Relaxed structures from a DFT study of Al on Ga's site at the perfect basal screw dislocation in GaN (P63mc)

They can include metastable forms and reference structures, such as a clean host or a free molecule. Learned potentials proposed many of the starting structures, and made any amorphous part.

The defect in the dipole's cell (AlGa287N288), relaxed in r2SCAN:
576
Lattice="16.6421 -15.5336 1.5917 16.5744 15.5336 -1.592 0 0 12.7345" pbc="T T T"
N 23.269 7.443 -0.688
Ga 10.365 8.083 -0.625
N 12.206 7.45 -0.474
Ga 21.432 8.092 -0.517
N 21.436 10.045 -0.495
Ga 12.209 10.671 -0.486
N 21.429 4.877 -0.407
Ga 12.219 5.5 -0.417
N 17.738 7.459 -0.408
Ga 15.897 8.092 -0.399
N 15.9 10.042 -0.401
Ga 17.739 10.681 -0.397
N 15.904 4.865 -0.314
Ga 17.74 5.509 -0.324
N 17.735 12.631 -0.322
Ga 15.896 13.266 -0.297
N 12.204 2.262 -0.183
Ga 21.402 2.926 -0.246
N 17.723 2.275 -0.136
Ga 15.891 2.915 -0.146
N 15.928 -0.318 0.137
Ga 17.756 0.329 0.113
N 21.45 -0.318 0.208
Ga 12.24 0.317 0.181
N 3.86 2.275 0.208
Ga 29.743 2.911 0.194
N 17.769 -2.903 0.325
Ga 15.93 -2.268 0.3
Ga 23.258 0.351 0.286
N 26.001 2.248 0.346
N 12.246 -2.919 0.39
Ga 21.464 -2.269 0.423
N 10.429 -0.325 0.378
Ga 10.413 -2.269 0.532
N 23.302 -2.886 0.637
Ga 7.609 2.904 0.562
N 7.612 4.853 0.612
Ga 26.052 5.487 0.627
N 10.404 -5.5 0.653
Ga 23.31 -4.844 0.66
N 27.013 -5.499 0.942
Ga 6.701 -4.849 0.938
Ga 24.202 8.084 0.883
N 6.69 -2.894 0.964
Ga 24.217 2.905 1.029
N 24.221 4.853 0.98
Ga 9.443 5.49 0.965
N 9.431 7.443 0.953
Ga 27.021 -2.257 1.07
N 20.5 7.462 1.09
Ga 13.134 8.087 1.125
N 13.137 10.036 1.111
Ga 20.505 10.679 1.113
N 28.852 -2.915 1.206
Ga 4.854 -2.271 1.175
N 9.392 2.248 1.244
N 13.147 4.859 1.199
Ga 20.5 5.514 1.186
N 14.975 7.454 1.193
Ga 18.661 8.096 1.177
N 18.664 10.046 1.186
Ga 14.975 10.675 1.192
N 27.022 -0.31 1.264
Ga 6.644 0.35 1.318
N 18.663 4.873 1.273
Ga 14.981 5.503 1.265
N 14.975 12.624 1.279
Ga 18.658 13.268 1.278
N 4.838 -0.319 1.391
Ga 28.843 0.315 1.42
N 20.466 2.276 1.385
Ga 13.135 2.912 1.399
Ga 18.644 2.922 1.433
N 32.536 -0.318 1.457
Ga 1.148 0.328 1.481
N 14.968 2.27 1.461
N 15.002 -13.263 1.724
N 18.686 -0.315 1.731
Ga 15 0.322 1.711
Ga 20.509 0.341 1.747
Ga 18.679 -12.612 1.752
N 13.176 -0.324 1.788
N 28.814 2.262 1.775
Ga 4.794 2.926 1.84
N 18.698 -10.661 1.912
Ga 15.015 -10.031 1.92
N 15.008 -2.91 1.907
Ga 18.692 -2.266 1.909
Ga 26.985 2.9 1.942
N 13.18 -10.675 1.986
Ga 20.534 -10.02 1.999
N 15.008 -8.081 1.992
Ga 18.695 -7.438 2.009
N 18.698 -5.488 2
Ga 15.009 -4.859 1.994
N 20.53 -2.901 2.013
Ga 13.17 -2.273 1.955
N 24.337 -0.293 2.048
Ga 9.445 0.319 1.96
N 6.589 2.242 2.025
N 20.534 -8.071 2.096
Ga 13.168 -7.449 2.061
N 13.171 -5.5 2.075
Ga 20.539 -4.853 2.074
N 9.465 -8.094 2.233
N 9.463 -2.907 2.166
Ga 24.253 -2.244 2.238
N 26.994 4.843 2.181
Ga 6.663 5.49 2.194
Ga 24.236 -7.448 2.303
N 24.242 -5.493 2.271
Ga 9.472 -4.857 2.257
N 7.634 -5.494 2.507
Ga 26.08 -4.857 2.52
Ga 7.64 -2.257 2.546
N 23.269 7.442 2.496
N 26.071 -2.91 2.613
N 10.388 4.851 2.598
Ga 23.271 5.488 2.583
Ga 10.365 8.083 2.558
N 23.191 2.246 2.749
N 12.206 7.45 2.71
Ga 21.432 8.091 2.667
N 21.436 10.044 2.688
Ga 12.21 10.669 2.697
N 3.922 -2.902 2.766
Ga 29.78 -2.272 2.824
N 7.687 -0.312 2.757
Al 26.05 0.314 2.824
Ga 10.377 2.907 2.833
N 21.428 4.879 2.777
Ga 12.219 5.5 2.767
N 17.738 7.459 2.776
Ga 15.897 8.092 2.785
N 15.9 10.041 2.783
Ga 17.738 10.681 2.787
Ga 21.399 2.929 2.937
N 15.904 4.865 2.87
Ga 17.74 5.509 2.86
N 17.735 12.631 2.862
Ga 15.896 13.266 2.887
N 2.077 -0.315 3.048
N 29.787 -0.324 2.991
Ga 3.901 0.339 3.032
N 12.204 2.262 3
N 17.723 2.275 3.048
Ga 15.891 2.915 3.038
Ga 31.609 0.322 3.067
N 17.757 -13.259 3.322
Ga 15.925 -12.619 3.33
N 15.928 -0.318 3.321
Ga 17.756 0.328 3.297
N 21.449 -0.319 3.387
Ga 12.24 0.317 3.365
N 3.86 2.275 3.392
Ga 29.744 2.91 3.377
N 15.938 -10.669 3.498
Ga 17.774 -10.025 3.51
N 17.769 -2.903 3.509
Ga 15.929 -2.268 3.483
Ga 23.252 0.354 3.461
N 25.998 2.193 3.517
N 21.463 -10.656 3.592
Ga 12.252 -10.038 3.602
N 17.771 -8.075 3.594
Ga 15.931 -7.443 3.584
N 15.934 -5.493 3.587
Ga 17.772 -4.853 3.583
N 12.246 -2.919 3.574
Ga 21.463 -2.271 3.605
N 10.43 -0.325 3.561
N 12.239 -8.087 3.659
Ga 21.466 -7.441 3.703
N 21.47 -5.488 3.682
Ga 12.244 -4.866 3.672
Ga 10.413 -2.269 3.716
Ga 7.609 2.904 3.746
Ga 10.399 -7.451 3.811
N 10.404 -5.5 3.836
Ga 23.31 -4.846 3.84
N 23.3 -2.89 3.815
N 7.613 4.853 3.796
Ga 26.051 5.49 3.81
N 23.302 -8.089 3.873
N 27.013 -5.499 4.125
Ga 6.701 -4.849 4.121
N 6.691 -2.894 4.148
Ga 9.443 5.49 4.149
N 9.431 7.443 4.136
Ga 24.202 8.085 4.066
Ga 27.022 -2.264 4.242
Ga 24.223 2.896 4.208
N 24.224 4.846 4.163
N 20.5 7.462 4.274
Ga 13.134 8.087 4.309
N 13.137 10.035 4.294
Ga 20.505 10.679 4.297
N 28.854 -2.917 4.388
Ga 4.854 -2.271 4.358
N 27.023 -0.316 4.359
N 9.392 2.248 4.428
N 13.146 4.859 4.383
Ga 14.981 5.503 4.449
Ga 20.5 5.513 4.37
N 14.975 7.453 4.377
Ga 18.661 8.096 4.361
N 18.664 10.046 4.37
Ga 14.975 10.675 4.376
Ga 6.644 0.35 4.502
N 18.664 4.872 4.457
N 14.974 12.625 4.463
Ga 18.658 13.268 4.461
N 4.838 -0.319 4.574
N 32.537 -0.318 4.641
Ga 28.838 0.312 4.591
N 14.968 2.27 4.645
N 20.467 2.274 4.569
Ga 13.135 2.912 4.582
Ga 18.645 2.922 4.617
Ga 1.148 0.328 4.665
N 15.002 -13.264 4.908
Ga 18.679 -12.612 4.936
N 18.687 -0.316 4.914
Ga 15 0.322 4.895
Ga 20.511 0.339 4.931
N 13.176 -0.324 4.972
N 28.807 2.259 4.956
Ga 4.794 2.927 5.024
N 18.698 -10.661 5.096
Ga 15.015 -10.032 5.104
N 15.008 -2.91 5.091
Ga 13.17 -2.273 5.139
Ga 18.693 -2.266 5.093
Ga 9.445 0.319 5.144
Ga 26.978 2.899 5.111
N 13.18 -10.676 5.169
Ga 20.534 -10.02 5.183
N 15.008 -8.081 5.176
Ga 13.167 -7.449 5.244
Ga 18.695 -7.438 5.192
N 18.698 -5.488 5.183
Ga 15.009 -4.859 5.177
N 20.531 -2.901 5.197
N 24.299 -0.313 5.206
N 6.589 2.242 5.209
N 20.534 -8.072 5.279
N 13.171 -5.5 5.258
Ga 20.539 -4.854 5.257
N 9.463 -2.907 5.349
N 9.464 -8.092 5.416
Ga 9.472 -4.857 5.441
Ga 24.25 -2.257 5.418
N 26.995 4.844 5.357
Ga 6.663 5.49 5.377
Ga 24.236 -7.447 5.486
N 24.243 -5.491 5.454
N 7.634 -5.494 5.691
Ga 26.081 -4.854 5.703
Ga 7.64 -2.257 5.729
N 23.269 7.441 5.678
Ga 10.365 8.084 5.742
N 26.074 -2.903 5.795
N 10.388 4.851 5.781
Ga 23.272 5.486 5.765
N 3.922 -2.902 5.95
N 7.687 -0.312 5.941
N 23.198 2.239 5.933
N 12.206 7.45 5.893
Ga 21.432 8.091 5.85
N 21.436 10.044 5.872
Ga 12.21 10.669 5.881
Ga 29.778 -2.272 6.006
Ga 26.059 0.315 5.988
Ga 10.377 2.907 6.017
N 21.43 4.876 5.96
Ga 12.219 5.5 5.951
Ga 17.74 5.509 6.043
N 17.737 7.458 5.959
Ga 15.897 8.092 5.969
N 15.9 10.041 5.966
Ga 17.738 10.681 5.971
N 17.734 12.631 6.045
Ga 21.403 2.925 6.12
N 15.904 4.865 6.054
Ga 15.895 13.266 6.07
N 2.077 -0.316 6.231
N 29.779 -0.323 6.169
Ga 3.901 0.339 6.215
Ga 31.604 0.322 6.248
N 12.204 2.262 6.184
N 17.723 2.274 6.231
Ga 15.892 2.915 6.222
N 17.757 -13.259 6.505
Ga 15.925 -12.619 6.514
N 15.929 -0.318 6.504
Ga 12.24 0.317 6.548
Ga 17.757 0.328 6.48
N 21.448 -0.319 6.572
Ga 23.256 0.349 6.646
N 3.86 2.275 6.576
Ga 29.739 2.91 6.558
N 15.938 -10.669 6.682
Ga 17.774 -10.025 6.693
N 17.769 -2.903 6.692
Ga 15.93 -2.268 6.667
N 10.43 -0.325 6.745
N 26.001 2.246 6.708
N 21.463 -10.656 6.776
Ga 12.251 -10.037 6.784
N 12.239 -8.086 6.843
N 17.771 -8.075 6.777
Ga 15.931 -7.443 6.768
N 15.934 -5.493 6.771
Ga 17.773 -4.853 6.767
N 12.246 -2.919 6.757
Ga 21.463 -2.271 6.788
Ga 21.466 -7.441 6.886
N 21.47 -5.488 6.866
Ga 12.244 -4.866 6.856
Ga 10.413 -2.269 6.9
Ga 7.609 2.904 6.93
Ga 10.399 -7.452 6.994
N 10.404 -5.5 7.02
Ga 23.309 -4.848 7.025
N 23.3 -2.893 6.999
N 7.613 4.854 6.979
Ga 26.052 5.487 6.992
N 23.303 -8.089 7.057
Ga 24.202 8.083 7.249
N 27.012 -5.498 7.309
Ga 6.701 -4.849 7.305
N 6.69 -2.894 7.332
N 24.221 4.851 7.347
Ga 9.443 5.491 7.333
N 9.431 7.444 7.32
Ga 27.022 -2.269 7.43
Ga 24.219 2.901 7.395
Ga 4.854 -2.271 7.542
N 20.5 7.461 7.457
Ga 13.134 8.087 7.493
Ga 18.661 8.095 7.544
N 13.137 10.035 7.479
Ga 20.504 10.679 7.48
N 28.854 -2.918 7.572
N 27.037 -0.324 7.58
N 9.392 2.248 7.611
N 13.146 4.86 7.567
N 18.664 4.872 7.641
Ga 14.981 5.503 7.632
Ga 20.501 5.512 7.553
N 14.975 7.453 7.56
N 18.664 10.046 7.554
Ga 14.975 10.676 7.56
N 14.974 12.625 7.646
Ga 18.658 13.268 7.645
Ga 6.644 0.35 7.686
N 4.837 -0.319 7.758
N 32.534 -0.317 7.823
Ga 1.146 0.328 7.848
Ga 28.848 0.317 7.778
N 14.968 2.27 7.829
N 20.469 2.275 7.752
Ga 13.135 2.912 7.766
Ga 18.646 2.922 7.801
N 14.999 -13.264 8.09
Ga 18.679 -12.612 8.119
N 18.687 -0.316 8.098
Ga 15 0.322 8.079
Ga 20.511 0.339 8.114
N 28.812 2.261 8.142
N 13.176 -0.324 8.155
Ga 4.794 2.927 8.208
N 18.698 -10.661 8.279
Ga 15.014 -10.032 8.287
N 15.009 -2.909 8.275
Ga 13.171 -2.273 8.322
Ga 18.693 -2.266 8.276
Ga 9.445 0.319 8.328
Ga 26.985 2.906 8.303
N 13.179 -10.676 8.352
Ga 20.534 -10.02 8.367
N 15.008 -8.081 8.36
Ga 13.168 -7.448 8.427
Ga 18.695 -7.438 8.376
N 13.171 -5.5 8.442
N 18.698 -5.488 8.367
Ga 15.009 -4.859 8.361
Ga 20.539 -4.854 8.441
N 20.531 -2.901 8.381
N 24.296 -0.313 8.393
N 6.589 2.242 8.393
N 20.534 -8.072 8.463
N 9.463 -2.907 8.533
N 26.996 4.849 8.544
N 9.465 -8.094 8.599
N 24.243 -5.492 8.639
Ga 9.472 -4.858 8.625
Ga 24.25 -2.256 8.602
Ga 6.663 5.491 8.561
Ga 24.236 -7.447 8.67
N 7.634 -5.495 8.874
Ga 26.081 -4.856 8.888
Ga 7.64 -2.256 8.913
Ga 23.272 5.488 8.95
N 23.269 7.442 8.863
Ga 10.365 8.084 8.926
N 26.073 -2.905 8.981
N 10.388 4.851 8.965
Ga 21.432 8.091 9.034
N 3.921 -2.902 9.133
N 7.687 -0.312 9.125
N 23.198 2.241 9.118
N 21.43 4.876 9.144
Ga 12.219 5.5 9.134
N 12.206 7.451 9.077
N 17.738 7.458 9.143
N 21.436 10.044 9.055
Ga 12.21 10.669 9.065
Ga 29.778 -2.272 9.191
Ga 26.054 0.319 9.186
Ga 10.377 2.907 9.201
N 15.904 4.865 9.237
Ga 17.74 5.509 9.227
Ga 15.897 8.092 9.152
N 15.9 10.042 9.15
Ga 17.738 10.681 9.154
N 17.734 12.631 9.229
Ga 21.403 2.926 9.304
Ga 15.895 13.266 9.254
N 2.076 -0.315 9.415
N 29.782 -0.323 9.357
Ga 3.9 0.339 9.399
Ga 31.607 0.322 9.433
N 12.204 2.262 9.367
N 17.724 2.275 9.415
Ga 15.892 2.915 9.405
N 17.756 -13.259 9.688
Ga 15.924 -12.619 9.697
N 15.929 -0.318 9.688
Ga 12.24 0.317 9.732
Ga 17.758 0.328 9.664
Ga 29.742 2.912 9.743
N 21.447 -0.319 9.757
Ga 23.254 0.351 9.832
N 3.86 2.275 9.759
N 15.938 -10.669 9.865
Ga 17.773 -10.025 9.877
N 12.246 -2.919 9.941
N 17.769 -2.902 9.876
Ga 15.93 -2.268 9.851
N 10.43 -0.325 9.929
N 26.001 2.248 9.895
N 21.463 -10.656 9.96
Ga 12.253 -10.035 9.968
N 12.24 -8.085 10.026
N 17.771 -8.075 9.961
Ga 15.931 -7.443 9.951
N 15.934 -5.493 9.954
N 21.47 -5.488 10.05
Ga 12.244 -4.866 10.039
Ga 17.773 -4.853 9.95
Ga 21.463 -2.27 9.973
Ga 21.466 -7.441 10.07
Ga 10.413 -2.269 10.083
Ga 7.609 2.904 10.113
N 23.303 -8.089 10.241
Ga 10.399 -7.452 10.177
N 10.404 -5.5 10.203
Ga 23.31 -4.847 10.209
N 23.3 -2.892 10.185
N 7.613 4.853 10.163
Ga 26.052 5.489 10.177
Ga 24.202 8.085 10.433
N 27.012 -5.497 10.494
Ga 6.701 -4.849 10.488
N 6.69 -2.894 10.515
N 24.221 4.852 10.532
Ga 9.443 5.491 10.516
N 9.43 7.443 10.503
Ga 27.022 -2.267 10.616
Ga 24.219 2.903 10.58
N 20.5 7.461 10.64
Ga 4.854 -2.271 10.725
N 13.146 4.859 10.75
Ga 20.501 5.513 10.737
N 14.974 7.454 10.744
Ga 13.134 8.087 10.676
Ga 18.661 8.095 10.728
N 13.137 10.036 10.663
N 18.664 10.046 10.737
Ga 14.975 10.676 10.744
Ga 20.505 10.679 10.664
N 28.854 -2.917 10.756
N 27.037 -0.323 10.775
N 9.392 2.248 10.795
N 18.664 4.872 10.824
Ga 14.981 5.503 10.816
N 14.974 12.625 10.83
Ga 18.658 13.268 10.829
N 4.837 -0.319 10.941
Ga 6.644 0.35 10.869
N 20.469 2.275 10.937
Ga 13.135 2.912 10.949
N 32.534 -0.317 11.009
Ga 1.146 0.328 11.033
Ga 28.848 0.318 10.965
N 14.968 2.27 11.012
Ga 18.645 2.922 10.984
N 15.001 -13.263 11.274
Ga 18.678 -12.612 11.303
N 13.176 -0.324 11.339
N 18.687 -0.315 11.283
Ga 15 0.322 11.262
Ga 20.512 0.34 11.299
N 28.813 2.263 11.326
Ga 4.794 2.926 11.391
N 13.18 -10.675 11.536
N 18.697 -10.661 11.463
Ga 15.015 -10.031 11.471
N 15.009 -8.081 11.543
Ga 15.009 -4.859 11.544
N 15.009 -2.909 11.458
Ga 13.17 -2.273 11.506
Ga 18.693 -2.266 11.46
Ga 9.445 0.319 11.511
Ga 26.986 2.905 11.49
Ga 20.534 -10.02 11.55
N 20.534 -8.071 11.647
Ga 13.168 -7.448 11.611
Ga 18.695 -7.438 11.56
N 13.171 -5.499 11.626
N 18.698 -5.487 11.551
Ga 20.539 -4.853 11.625
N 20.531 -2.9 11.565
N 24.299 -0.312 11.582
N 6.589 2.242 11.576
N 9.463 -2.907 11.717
N 26.996 4.849 11.729
Ga 6.663 5.49 11.744
N 9.465 -8.092 11.784
N 24.243 -5.49 11.824
Ga 9.472 -4.858 11.808
Ga 24.251 -2.255 11.787
Ga 24.236 -7.446 11.855
N 7.634 -5.494 12.058
Ga 26.082 -4.853 12.074
Ga 7.64 -2.257 12.097
N 10.388 4.851 12.148
Ga 23.271 5.489 12.133
N 26.074 -2.902 12.168
N 3.922 -2.902 12.317
N 7.687 -0.313 12.308
N 23.197 2.241 12.302
Ga 29.777 -2.271 12.375
Ga 26.059 0.316 12.386
Ga 10.377 2.907 12.384
N 29.778 -0.322 12.544
N 2.077 -0.316 12.598
Ga 3.901 0.339 12.582
Ga 31.605 0.322 12.619
N 17.757 -13.259 12.872
Ga 15.925 -12.619 12.881
N 15.938 -10.669 13.049
N 21.463 -10.656 13.143
Ga 17.773 -10.025 13.06
N 17.771 -8.075 13.144
Ga 15.931 -7.442 13.135
N 15.934 -5.493 13.138
Ga 17.772 -4.853 13.134
Ga 12.253 -10.035 13.152
N 12.24 -8.085 13.21
N 21.471 -5.487 13.233
Ga 12.244 -4.866 13.223
Ga 21.466 -7.44 13.254
N 23.302 -8.089 13.424
Ga 10.399 -7.452 13.362
